Relaxed structures from a DFT study of these cases:
- Al on Ga's site with added H near the interface of amorphous Al2O3 on amorphous InGaZnO4
- Al on Ga's site near the interface of amorphous Al2O3 on amorphous InGaZnO4

They can include metastable forms and reference structures, such as a clean host or a free molecule. Learned potentials proposed many of the starting structures, and made any amorphous part.

A periodic cell (Al53Ga19In20O158Zn20, charge -1, net moment 1 μB), relaxed in HSE06:
270
Lattice="11 0 0 0 11 0 0 0 25.6374" pbc="T T T"
O 7.57 9.462 0.199
O 0.263 9.899 0.199
Ga 8.29 3.747 0.298
In 2.565 3.942 0.486
O 5.681 7.183 0.615
Zn 6.921 0.228 0.666
Zn 3.542 0.547 0.676
In 9.4 9.071 1.032
Ga 5.67 5.299 1.057
O 8.963 5.321 1.066
In 3.562 7.515 1.058
O 1.377 7.705 1.1
O 5.817 3.216 1.155
In 10.941 6.123 1.153
O 3.818 5.394 1.259
O 3.041 2.205 1.642
O 9.07 2.675 1.6
Zn 10.979 2.872 1.615
O 3.325 9.809 1.577
O 0.373 0.939 1.707
Zn 1.446 9.642 1.812
O 0.915 4.458 2.169
O 5.792 0.289 2.309
O 8.785 10.568 2.446
O 9.646 7.526 2.492
Ga 5.792 2.109 2.56
O 6.359 5.551 2.834
Zn 8.42 5.796 2.93
Ga 10.352 0.276 3.074
O 4.269 7.695 3.058
Ga 2.825 2.014 3.444
Zn 8.851 2.847 3.517
O 0.397 9.713 3.477
In 4.235 9.874 3.473
O 1.054 6.701 3.673
O 7.152 2.057 3.799
O 4.584 2.658 3.877
Ga 10.734 7.959 3.926
Zn 4.984 4.671 3.975
Ga 1.334 4.864 3.965
O 2.867 0.342 4.143
In 7.358 10.91 4.115
O 9.313 4.543 4.246
Zn 2.867 7.103 4.262
In 5.988 7.324 4.276
O 1.615 3.005 4.36
O 6.006 9.383 4.388
O 10.108 1.442 4.47
O 3.199 5.171 4.559
O 7.878 6.884 4.959
O 2.95 8.821 5.114
Zn 1.57 10.157 5.062
Ga 5.69 2.41 5.502
O 6.161 4.21 5.516
O 8.731 10.07 5.468
Zn 0.117 2.966 5.678
O 10.599 8.104 5.71
O 6.543 0.871 5.92
O 0.856 4.932 5.899
In 8.245 5 5.94
O 5.035 6.85 6.122
In 2.778 4.057 6.392
In 9.777 0.515 6.475
In 8.618 8.222 6.512
O 4.13 2.344 6.591
Zn 0.269 6.576 6.733
O 0.801 10.669 6.783
In 3.842 8.312 6.93
O 9.732 2.589 7.031
Zn 2.738 0.948 7.112
O 1.488 2.532 7.186
O 4.139 10.41 7.295
Zn 5.633 5.41 7.373
O 9.372 6.326 7.355
O 1.675 7.792 7.629
In 6.364 10.825 7.661
O 7.42 4.437 7.774
O 7.057 8.824 7.793
O 3.992 4.514 8.02
Al 0.838 9.345 7.987
O 8.437 0.417 8.134
In 8.085 2.556 8.485
O 6.08 1.887 8.649
Ga 4.418 2.73 8.557
O 10.229 9.096 8.699
In 0.242 3.036 8.813
Zn 8.543 5.528 8.996
O 4.174 8.342 9.03
O 3.33 1.194 9.132
Ga 3.871 10.244 9.187
O 5.928 6.13 9.274
O 1.953 9.821 9.317
O 9.421 3.8 9.62
Zn 2.257 7.611 9.573
In 6.296 8.159 9.632
O 10.942 1.155 9.651
O 5.678 10.387 9.798
O 1.69 3.906 10.006
In 9.369 10.901 9.959
Zn 1.658 0.542 10.163
O 8.348 7.06 10.234
Ga 10.006 7.918 10.161
O 4.538 3.442 10.378
Ga 4.711 5.302 10.357
O 0.513 6.945 10.426
Zn 6.137 1.24 10.554
O 8.086 1.477 10.591
O 3.227 6.434 10.766
Ga 2.882 3.023 11.178
O 9.757 9.375 11.339
In 1.242 5.348 11.596
In 9.196 2.84 11.678
O 2.192 1.431 11.753
O 3.366 9.362 11.875
O 5.452 5.937 12.027
Zn 7.555 6.256 11.96
Ga 4.225 7.523 11.992
O 5.881 8.496 11.982
O 10.941 3.724 12.178
O 5.268 1.216 12.255
O 8.135 4.501 12.415
Zn 4.997 10.331 12.405
O 2.855 4.262 12.51
O 10.151 1.163 12.855
Ga 0.977 1.302 13.116
Ga 9.789 8.909 13.121
O 8.292 7.732 13.231
Zn 4.366 4.903 13.431
Ga 2.279 9.112 13.359
O 3.273 7.345 13.532
O 0.548 8.262 13.461
Ga 5.941 2.035 13.715
O 0.627 5.582 13.685
Ga 6.681 8.428 13.77
O 7.786 2.187 13.851
Al 0.004 3.984 13.924
O 5.875 3.84 14.03
O 1.53 10.761 13.954
Al 7.766 4.048 14.076
O 6.253 10.18 14.092
O 1.027 2.629 14.366
O 9.487 9.915 14.608
Al 0.66 6.959 14.68
In 9.302 1.044 14.812
O 9.485 3.867 14.857
O 7.472 5.561 15.058
O 3.099 9.219 15.131
O 5.745 7.597 15.235
Al 3.654 7.498 15.341
O 5.317 1.44 15.397
O 4.138 5.688 15.366
O 10.208 7.216 15.627
Al 1.944 10.43 15.691
Al 6.19 10.921 15.687
Al 5.837 5.668 15.838
O 1.987 6.757 15.776
O 3.077 3.397 15.879
Al 1.397 2.532 16.129
Al 2.493 5.049 16.139
Al 8.645 6.47 16.071
Al 9.83 8.954 16.066
O 7.829 0.285 16.244
O 2.233 1 16.329
O 10.529 1.872 16.432
Al 4.598 2.743 16.44
O 0.708 4.263 16.403
O 8.194 8.223 16.382
O 0.459 9.653 16.399
Al 9.843 3.568 16.685
O 5.749 4.081 16.793
O 5.534 9.743 16.806
Al 6.509 8.202 16.937
O 8.076 2.785 17.236
O 8.92 5.123 17.215
O 3.97 7.668 17.304
O 6.649 6.376 17.373
Al 7.287 4.294 17.631
O 2.719 10.155 17.703
Al 7.904 1.137 17.788
O 4.291 1.91 17.949
O 2.597 5.22 17.903
Al 4.191 9.313 17.854
O 1.53 2.533 18.12
Al 0.974 9.568 18.11
Al 2.626 1.038 18.17
Al 2.75 6.886 18.353
O 10.282 3.477 18.533
Al 1.118 4.318 18.496
O 1.375 7.935 18.578
O 10.185 9.073 18.581
O 6.487 0.523 18.657
Al 10.889 1.785 18.714
O 6.733 8.481 18.718
O 9.328 0.797 18.765
O 0.09 5.743 18.85
O 0.856 0.182 18.866
Al 7.196 6.767 19.148
Al 9.451 5.029 19.219
O 7.452 4.721 19.338
O 8.928 6.814 19.346
Al 10.684 7.416 19.276
Al 5.112 1.485 19.485
O 4.55 9.339 19.634
Al 9.482 10.287 19.665
Al 6.378 9.952 19.796
O 3.338 0.856 19.902
O 3.464 6.756 19.966
O 1.83 4.266 20.305
O 5.946 6.374 20.352
O 0.432 1.889 20.495
O 5.976 2.786 20.455
O 7.991 10.161 20.508
Al 0.964 0.176 20.747
Al 6.141 4.608 20.783
Al 4.85 7.754 20.75
O 2.049 9.734 20.848
O 5.57 0.336 20.888
O 9.767 4.693 20.946
Al 2.932 5.459 21.026
O 0.105 7.446 20.998
Al 3.743 10.433 20.961
O 10.43 10.355 21.102
Al 1.297 3.025 21.445
O 6.205 8.77 21.452
O 4.356 4.552 21.613
Al 6.59 1.651 21.816
Al 0.064 5.759 21.808
Al 1.655 8.152 21.767
O 3.62 8.278 22.001
O 1.838 6.278 22.147
Al 7.586 9.613 22.135
O 8.249 2.337 22.241
O 7.173 4.844 22.297
Al 8.857 4.194 22.387
O 2.674 2.447 22.477
O 0.998 0.422 22.556
O 0.456 3.989 22.631
O 3.858 10.936 22.757
Al 4.127 3.354 22.899
Al 10.597 10.218 22.885
O 6.986 0.099 23.004
O 9.046 9.062 22.99
O 5.594 2.386 23.116
O 9.781 5.927 23.078
Al 2.46 0.855 23.305
O 0.747 8.821 23.264
O 5.024 6.449 23.558
Al 4.142 7.915 23.624
Al 6.565 5.752 23.7
Al 5.343 10.835 23.727
Al 9.274 7.447 23.753
Al 8.69 1.72 23.858
O 9.976 0.522 24.17
O 9.305 3.537 24.18
O 7.573 7.152 24.176
O 5.361 9.127 24.23
Al 0.09 3.925 24.317
O 4.04 3.464 24.663
O 2.825 8.045 24.75
O 2.141 0.545 24.964
Al 5.7 2.641 25.01
Al 1.033 8.376 24.999
O 6.675 4.603 25.085
O 5.187 0.808 25.211
O 7.492 1.958 25.164
O 0.985 5.124 25.212
O 10.256 7.649 25.215
Al 6.552 8.213 25.177
O 0.555 2.56 25.318
Al 0.427 0.734 25.482

A periodic cell (Al52Ga20In20O158Zn20), relaxed in r2SCAN:
270
Lattice="11 0 0 0 11 0 0 0 25.6374" pbc="T T T"
O 7.585 9.477 0.236
Ga 8.29 3.735 0.325
O 0.28 9.912 0.252
In 2.571 3.941 0.505
Zn 6.915 0.239 0.667
Zn 3.557 0.527 0.681
O 5.711 7.18 0.657
Ga 5.697 5.295 1.088
O 8.974 5.312 1.087
In 3.583 7.508 1.085
O 1.393 7.71 1.129
In 9.418 9.083 1.085
O 5.865 3.216 1.184
In 10.953 6.132 1.162
O 3.842 5.381 1.317
O 3.089 2.192 1.635
O 9.066 2.646 1.627
O 3.357 9.79 1.583
Zn 10.97 2.878 1.655
O 0.4 0.959 1.762
Zn 1.481 9.631 1.846
O 0.929 4.455 2.176
O 5.805 0.272 2.32
O 9.666 7.511 2.54
O 8.827 10.552 2.544
Ga 5.819 2.091 2.579
O 6.409 5.545 2.872
Zn 8.46 5.778 2.951
Ga 10.401 0.284 3.143
O 4.335 7.691 3.093
Ga 2.866 2.005 3.433
Zn 8.864 2.829 3.541
O 0.432 9.7 3.506
In 4.32 9.872 3.469
O 1.1 6.698 3.695
O 7.166 2.036 3.844
O 4.616 2.661 3.893
Zn 5.013 4.675 3.991
Ga 1.354 4.851 3.965
Ga 10.77 7.944 3.971
O 2.931 0.333 4.136
In 7.452 10.905 4.227
O 9.343 4.524 4.256
Zn 2.917 7.102 4.29
In 6.072 7.322 4.306
O 1.645 2.979 4.351
O 10.102 1.433 4.545
O 6.072 9.391 4.456
O 3.222 5.163 4.56
O 7.956 6.897 5.035
Zn 1.64 10.158 5.031
O 3.009 8.819 5.139
Ga 5.734 2.388 5.517
O 6.188 4.199 5.538
Zn 0.119 2.892 5.649
O 8.803 10.073 5.626
O 10.695 8.085 5.765
O 0.842 4.865 5.876
O 6.65 0.899 6.018
In 8.283 4.979 5.968
O 5.075 6.795 6.117
In 2.788 4.012 6.359
O 4.136 2.297 6.569
In 9.813 0.504 6.697
Zn 0.313 6.494 6.732
In 8.727 8.217 6.667
O 0.887 10.716 6.735
In 3.927 8.276 6.949
Zn 2.744 0.887 7.086
O 9.719 2.609 7.068
O 1.492 2.499 7.167
O 4.186 10.373 7.334
Zn 5.646 5.364 7.371
O 9.433 6.24 7.386
O 1.8 7.619 7.592
In 6.401 10.811 7.744
O 7.423 4.425 7.805
O 7.021 8.782 7.807
Ga 0.842 9.22 7.853
O 3.981 4.487 8.018
O 8.448 0.396 8.356
In 8.059 2.553 8.533
Ga 4.375 2.694 8.531
O 10.136 8.9 8.478
O 6.042 1.879 8.643
In 0.24 3.055 8.777
Zn 8.53 5.521 9.023
O 3.309 1.151 9.098
O 4.202 8.297 9.072
Ga 3.87 10.19 9.231
O 5.916 6.084 9.269
O 1.947 9.724 9.327
O 10.93 1.081 9.424
O 9.448 3.835 9.649
Zn 2.241 7.566 9.571
In 6.306 8.125 9.66
O 5.664 10.398 9.882
Zn 1.624 0.505 10.036
O 1.666 3.902 10.01
Ga 9.976 7.921 10.066
O 8.305 7.074 10.215
Ga 4.673 5.262 10.322
In 9.357 0.168 10.374
O 4.51 3.392 10.379
O 0.466 6.927 10.381
Zn 6.002 1.352 10.558
O 7.939 1.695 10.651
O 3.178 6.373 10.763
Ga 2.847 2.998 11.186
O 9.741 9.352 11.271
O 2.143 1.378 11.643
In 1.188 5.329 11.602
In 9.157 3.01 11.7
O 3.391 9.338 11.794
O 5.409 5.901 12.008
Zn 7.488 6.337 11.96
Ga 4.211 7.485 11.959
O 5.901 8.444 11.969
O 5.171 1.214 12.261
O 10.972 3.644 12.284
Zn 5.031 10.306 12.309
O 8.108 4.624 12.439
O 10.067 0.997 12.5
O 2.802 4.198 12.558
Ga 0.875 1.24 12.943
Ga 9.795 8.921 13.074
O 8.296 7.763 13.228
Ga 2.284 9.114 13.282
Zn 4.341 4.866 13.418
O 0.538 8.271 13.396
O 3.242 7.352 13.492
O 0.547 5.611 13.628
Ga 5.933 2.014 13.686
O 7.796 2.188 13.744
Ga 6.68 8.443 13.782
O 1.491 10.743 13.848
O 5.867 3.82 14.011
Al 0.05 3.987 14.083
Al 7.725 4.078 14.07
O 6.254 10.2 14.055
O 0.821 2.389 14.338
O 9.501 9.972 14.549
Al 0.633 6.984 14.632
In 9.311 1.089 14.753
O 9.406 3.804 14.848
O 7.442 5.593 15.046
O 3.084 9.24 15.081
O 5.716 7.614 15.224
O 4.111 5.695 15.327
Al 3.624 7.514 15.309
O 5.325 1.452 15.381
O 10.192 7.257 15.594
Al 1.907 10.448 15.592
O 1.96 6.772 15.727
Al 6.184 10.928 15.666
O 3.05 3.383 15.787
Al 5.805 5.71 15.832
O 0.663 4.25 16.004
Al 8.633 6.504 16.041
Al 9.812 9.001 16.028
Al 1.378 2.5 16.064
Al 2.442 5.041 16.056
O 7.832 0.312 16.209
O 2.226 0.986 16.293
O 8.17 8.267 16.333
Al 4.582 2.764 16.398
O 0.447 9.684 16.357
O 10.497 1.87 16.494
Al 9.778 3.568 16.669
O 5.72 4.116 16.776
O 5.518 9.755 16.79
Al 6.504 8.229 16.933
O 8.047 2.818 17.238
O 8.916 5.155 17.187
O 3.943 7.666 17.279
O 6.639 6.403 17.37
Al 7.259 4.338 17.623
O 2.72 10.17 17.713
Al 7.888 1.154 17.767
O 2.5 5.205 17.832
Al 4.176 9.312 17.845
O 4.276 1.944 17.918
O 1.523 2.587 18.039
Al 2.62 1.052 18.136
Al 0.975 9.593 18.071
Al 2.717 6.872 18.32
O 10.307 3.524 18.489
O 1.361 7.952 18.542
O 6.47 0.54 18.635
Al 10.867 1.794 18.631
O 10.181 9.106 18.565
Al 1.149 4.304 18.651
O 6.742 8.512 18.71
O 0.854 0.216 18.825
O 9.302 0.824 18.764
O 0.115 5.752 18.893
Al 9.45 5.056 19.214
Al 7.198 6.798 19.151
O 7.461 4.752 19.331
O 8.937 6.843 19.327
Al 10.691 7.449 19.272
Al 5.105 1.525 19.463
O 4.543 9.348 19.631
Al 9.468 10.31 19.66
Al 6.371 9.978 19.789
O 3.323 0.903 19.885
O 3.445 6.739 19.934
O 1.876 4.241 20.345
O 5.94 6.396 20.347
O 0.439 1.929 20.439
O 5.983 2.81 20.448
O 7.98 10.181 20.513
Al 0.964 0.21 20.715
Al 4.832 7.769 20.74
Al 6.148 4.631 20.79
O 2.058 9.766 20.849
O 5.555 0.362 20.871
O 9.765 4.715 20.943
Al 3.747 10.486 20.941
O 0.103 7.486 21.002
Al 2.944 5.479 21.058
O 10.434 10.383 21.09
Al 1.292 2.999 21.483
O 6.189 8.783 21.459
O 4.372 4.579 21.634
Al 6.591 1.664 21.817
Al 0.049 5.79 21.815
Al 1.658 8.18 21.777
O 3.604 8.235 22.01
Al 7.582 9.615 22.139
O 8.262 2.341 22.25
O 1.817 6.281 22.156
O 7.187 4.86 22.302
Al 8.871 4.195 22.394
O 0.996 0.485 22.531
O 2.69 2.464 22.506
O 0.426 3.974 22.641
O 3.859 10.932 22.756
Al 4.14 3.38 22.923
Al 10.603 10.251 22.877
O 6.975 0.103 23.002
O 9.053 9.08 22.993
O 5.609 2.411 23.124
O 9.781 5.946 23.092
Al 2.465 0.859 23.313
O 0.764 8.867 23.28
O 5.024 6.432 23.604
Al 4.146 7.903 23.638
Al 6.58 5.756 23.717
Al 5.341 10.824 23.737
Al 9.277 7.467 23.772
Al 8.705 1.725 23.873
O 9.997 0.53 24.192
O 9.309 3.54 24.208
O 7.579 7.164 24.2
Al 0.096 3.928 24.339
O 5.365 9.12 24.254
O 4.058 3.479 24.691
O 2.83 8.046 24.767
O 2.144 0.533 24.973
Al 5.713 2.65 25.023
Al 1.046 8.396 25.018
O 6.689 4.598 25.099
O 5.189 0.813 25.216
O 7.5 1.946 25.179
O 0.999 5.144 25.212
O 10.266 7.668 25.237
Al 6.565 8.222 25.212
O 0.572 2.571 25.359
Al 0.44 0.741 25.522

A periodic cell (Al53Ga19HIn20O158Zn20, net moment 1 μB), relaxed in r2SCAN:
271
Lattice="11 0 0 0 11 0 0 0 25.6374" pbc="T T T"
O 7.571 9.482 0.196
O 0.281 9.911 0.228
Ga 8.297 3.759 0.31
In 2.567 3.932 0.506
Zn 6.971 0.259 0.685
Zn 3.554 0.525 0.679
O 5.697 7.191 0.661
In 9.405 9.079 1.028
Ga 5.684 5.298 1.069
O 8.967 5.33 1.1
In 3.568 7.509 1.084
O 1.383 7.717 1.138
O 5.831 3.221 1.16
In 10.95 6.135 1.182
O 3.831 5.382 1.305
O 9.077 2.657 1.597
Zn 10.979 2.885 1.641
O 3.319 9.821 1.622
O 0.405 0.96 1.731
O 3.093 2.179 1.663
Zn 1.441 9.634 1.852
O 0.937 4.454 2.181
O 5.812 0.276 2.342
O 8.77 10.617 2.404
O 9.637 7.553 2.522
Ga 5.753 2.111 2.555
O 6.378 5.543 2.851
Zn 8.437 5.818 2.96
Ga 10.345 0.291 3.061
O 4.259 7.69 3.098
Ga 2.831 2.002 3.459
Zn 8.832 2.88 3.496
O 0.384 9.735 3.516
In 4.202 9.865 3.533
O 1.01 6.687 3.716
O 7.129 2.096 3.802
O 4.583 2.67 3.904
Zn 4.974 4.687 3.967
Ga 1.303 4.849 3.991
Ga 10.711 7.981 3.972
In 7.33 10.897 4.067
O 9.38 4.54 4.244
O 2.872 0.366 4.264
Zn 2.833 7.099 4.269
In 6.013 7.315 4.274
O 1.611 2.989 4.365
O 10.081 1.459 4.459
O 5.969 9.387 4.488
O 3.187 5.172 4.563
O 7.924 6.866 4.945
O 2.89 8.817 5.137
Zn 1.53 10.187 5.119
O 8.731 9.989 5.366
Ga 5.789 2.425 5.475
O 6.191 4.245 5.512
Zn 0.148 2.895 5.67
O 10.644 8.109 5.778
In 8.288 4.971 5.947
O 6.709 0.919 5.955
O 0.861 4.874 5.951
O 5.054 6.806 6.114
In 9.664 0.5 6.382
In 2.829 4.036 6.387
In 8.638 8.192 6.532
O 4.229 2.34 6.595
Zn 0.28 6.521 6.744
O 0.694 10.661 6.837
In 3.859 8.266 6.915
Zn 2.869 0.929 7.044
O 9.776 2.577 7.047
O 1.556 2.464 7.182
O 4.184 10.38 7.264
Zn 5.666 5.376 7.355
O 9.387 6.284 7.381
O 1.694 7.716 7.621
In 6.384 10.8 7.641
O 7.442 4.391 7.787
O 7.064 8.792 7.775
Al 0.807 9.247 7.938
O 8.477 0.37 8.141
O 4.02 4.5 8.051
H 0.297 0.677 8.474
In 8.119 2.527 8.503
Ga 4.463 2.704 8.57
O 6.115 1.847 8.671
In 0.288 3.171 8.739
O 10.211 9.035 8.697
Zn 8.513 5.505 9.023
O 4.197 8.304 9.022
O 3.383 1.135 9.121
Ga 3.916 10.192 9.169
O 5.973 6.098 9.251
O 1.948 9.766 9.257
O 0.082 1.022 9.368
O 9.473 3.781 9.646
Zn 2.268 7.552 9.554
In 6.336 8.135 9.641
O 5.734 10.348 9.783
O 1.706 3.908 10.02
In 9.338 10.834 9.987
Zn 1.817 0.401 10.224
O 8.346 7.05 10.244
Ga 10.022 7.869 10.173
Ga 4.728 5.282 10.318
O 4.562 3.416 10.391
O 0.525 6.892 10.4
Zn 6.168 1.201 10.555
O 8.138 1.469 10.57
O 3.237 6.397 10.75
Ga 2.907 3.026 11.192
O 9.811 9.346 11.342
In 1.213 5.318 11.637
O 2.156 1.438 11.707
In 9.19 2.846 11.748
O 3.371 9.376 11.8
O 5.463 5.923 12.006
Zn 7.547 6.281 11.978
Ga 4.241 7.503 11.957
O 5.895 8.489 11.974
O 5.241 1.204 12.217
O 10.965 3.668 12.28
O 8.131 4.533 12.401
Zn 5.004 10.313 12.394
O 2.851 4.232 12.55
O 10.129 1.044 12.741
Ga 0.936 1.265 13.062
Ga 9.81 8.936 13.147
O 8.313 7.751 13.233
Ga 2.302 9.107 13.316
Zn 4.381 4.901 13.42
O 0.563 8.275 13.442
O 3.281 7.358 13.494
Ga 5.939 2.022 13.673
O 7.798 2.171 13.741
O 0.589 5.613 13.669
Ga 6.697 8.437 13.773
O 1.56 10.753 13.9
O 5.885 3.826 14.011
Al 0.067 3.993 14.075
Al 7.756 4.056 14.058
O 6.262 10.194 14.066
O 0.995 2.51 14.354
O 9.51 9.935 14.64
Al 0.657 6.988 14.676
In 9.316 1.062 14.786
O 9.439 3.788 14.848
O 7.478 5.58 15.035
O 3.147 9.239 15.094
O 5.745 7.609 15.226
O 4.144 5.697 15.334
Al 3.672 7.513 15.317
O 5.324 1.449 15.365
O 10.225 7.242 15.65
Al 1.979 10.443 15.641
O 2.002 6.785 15.748
Al 6.191 10.931 15.67
O 3.084 3.406 15.835
Al 5.841 5.693 15.828
Al 1.423 2.524 16.096
O 0.676 4.269 16.096
Al 2.471 5.055 16.083
Al 8.652 6.495 16.055
Al 9.851 8.982 16.127
O 7.83 0.318 16.221
O 2.267 1.001 16.312
Al 4.609 2.76 16.407
O 8.192 8.247 16.365
O 0.511 9.665 16.366
O 10.543 1.869 16.481
Al 9.826 3.57 16.671
O 5.757 4.101 16.77
O 5.543 9.754 16.797
Al 6.52 8.219 16.936
O 8.081 2.806 17.245
O 8.933 5.142 17.195
O 3.979 7.666 17.297
O 6.657 6.389 17.368
Al 7.287 4.32 17.626
O 2.755 10.17 17.706
Al 7.903 1.15 17.778
O 4.312 1.939 17.927
O 2.537 5.215 17.857
Al 4.21 9.311 17.856
Al 2.652 1.059 18.148
O 1.552 2.583 18.064
Al 1.016 9.591 18.076
Al 2.746 6.88 18.334
O 10.325 3.513 18.5
O 10.181 9.096 18.505
O 6.492 0.531 18.649
Al 10.891 1.788 18.637
Al 1.16 4.311 18.631
O 1.384 7.955 18.564
O 6.747 8.501 18.716
O 0.878 0.206 18.829
O 9.328 0.809 18.756
O 0.122 5.753 18.871
Al 7.209 6.787 19.15
Al 9.464 5.05 19.208
O 7.474 4.745 19.334
O 8.949 6.841 19.327
Al 10.703 7.44 19.26
Al 5.129 1.517 19.473
O 4.56 9.348 19.641
Al 9.484 10.291 19.643
Al 6.388 9.969 19.797
O 3.347 0.898 19.89
O 3.463 6.745 19.949
O 1.871 4.252 20.342
O 0.447 1.916 20.446
O 5.953 6.391 20.351
O 5.998 2.805 20.454
O 8.002 10.169 20.511
Al 0.978 0.201 20.716
Al 4.849 7.765 20.749
Al 6.158 4.625 20.788
O 2.076 9.763 20.847
O 5.575 0.355 20.88
O 9.78 4.711 20.937
Al 3.765 10.481 20.949
O 0.115 7.481 20.989
Al 2.951 5.477 21.058
O 10.455 10.354 21.071
Al 1.295 3.005 21.474
O 6.206 8.778 21.464
O 4.378 4.573 21.632
Al 6.602 1.661 21.823
Al 0.06 5.788 21.808
Al 1.669 8.177 21.769
O 3.615 8.241 22.013
Al 7.595 9.617 22.141
O 1.828 6.283 22.158
O 8.27 2.342 22.251
O 7.194 4.856 22.299
Al 8.881 4.2 22.389
O 1.001 0.469 22.532
O 2.691 2.458 22.493
O 0.437 3.98 22.64
O 3.871 10.937 22.759
Al 4.139 3.372 22.917
Al 10.612 10.239 22.867
O 6.986 0.102 23.009
O 9.065 9.078 22.99
O 5.611 2.405 23.125
O 9.783 5.943 23.08
Al 2.471 0.858 23.306
O 0.772 8.856 23.271
O 5.025 6.431 23.606
Al 4.141 7.9 23.64
Al 6.582 5.756 23.708
Al 5.351 10.823 23.747
Al 9.277 7.461 23.762
Al 8.711 1.729 23.873
O 10.002 0.534 24.183
O 9.318 3.546 24.206
O 7.578 7.165 24.192
O 5.353 9.117 24.248
Al 0.104 3.94 24.336
O 4.05 3.468 24.684
O 2.827 8.044 24.772
O 2.153 0.537 24.966
Al 5.708 2.638 25.017
Al 1.043 8.389 25.012
O 6.696 4.609 25.096
O 5.197 0.807 25.23
O 7.502 1.954 25.175
O 0.993 5.154 25.221
O 10.271 7.657 25.221
Al 6.552 8.219 25.2
O 0.592 2.578 25.345
Al 0.447 0.743 25.499
